Relaxed surfaces of Ta3W2SiB2 (I4cm)

Miller indices refer to the conventional cell with roughly a = 6.1 Å, c = 11.3 Å. A slab's termination, or an adsorbate's site, needn't be the most stable one. Unless it was free, the lattice is the bulk crystal's, which may come from another functional.

A (105) slab (20 B, 10 Si, 30 Ta and 20 W atoms), relaxed in r2SCAN with the first 34 atoms held:
80
Lattice="6.1499 0 0 -3.075 16.3773 0 0 0 27.1453" pbc="T T F"
B 5.413 1.698 11.539
W -1.003 6.376 11.486
Ta 1.021 12.982 11.687
Ta 3.075 1.013 11.81
W 2.072 5.373 11.854
B 0.737 0.314 12.047
Ta -2.054 12.012 12.043
Si 3.075 7.736 12.28
W 4.078 3.489 12.546
B 0.737 15.189 12.598
Ta 2.054 10.095 12.747
W 1.003 2.486 12.914
Ta 3.075 14.503 12.869
Ta -1.021 9.125 13.102
B -0.737 13.805 13.106
Si 0 4.849 13.339
W 5.147 0.603 13.605
B 2.338 12.302 13.657
Ta 1.021 7.208 13.806
Ta 0 11.617 13.929
W -1.003 15.977 13.973
Ta 4.096 6.239 14.162
B 3.812 10.918 14.165
Si 3.075 1.963 14.399
B 0.737 9.415 14.717
W 1.003 14.093 14.664
Ta 2.054 4.322 14.865
Ta 3.075 8.73 14.988
W -2.072 13.09 15.032
Ta 5.129 3.352 15.221
B -0.737 8.031 15.225
Si 3.075 15.453 15.458
W 2.072 11.206 15.724
B 2.338 6.529 15.776
Ta 4.243 8.007 7.598
Ta 1.014 7.199 7.91
B 3.824 10.164 8.452
Ta 5.125 5.236 8.572
Ta 0.045 9.659 8.607
B 2.432 9.041 8.693
Ta 2.028 4.313 8.894
B -0.692 7.434 9.455
W -1.264 11.894 9.497
Ta 4.121 2.365 9.617
Ta 3.085 6.761 9.686
B 0.724 6.083 9.925
W 2.241 11.046 9.866
Ta 1.052 1.48 9.97
Si 3.005 13.529 10.053
B 3.787 4.539 10.464
W 4.151 9.178 10.492
Ta 0.002 3.893 10.749
Ta 2.031 15.893 10.667
W 1.014 8.26 10.81
B 2.365 3.21 10.959
Ta -1.078 14.926 10.98
Si 0.041 10.619 11.198
Ta 1.036 1.41 15.925
Ta -0.005 5.835 16.007
W -1.055 10.198 16.021
Ta 4.135 0.495 16.221
B 3.769 5.213 16.321
Si -0.058 12.489 16.621
B 0.714 3.636 16.831
W 1.079 8.232 16.764
Ta -0.934 14.956 16.924
Ta 3.077 2.944 17.057
W 4.175 7.412 17.07
B 5.457 2.259 17.283
Ta 1.915 14.069 17.276
Si 3.06 9.687 17.552
W 1.959 5.328 17.823
B 2.413 0.663 18.086
W 5.08 4.463 18.123
Ta 0.021 0.056 18.2
B 0.727 15.892 18.307
Si -0.01 6.777 18.585
W 1.044 2.493 18.757
W 4.232 1.711 19.047
Si 3.048 3.878 19.635
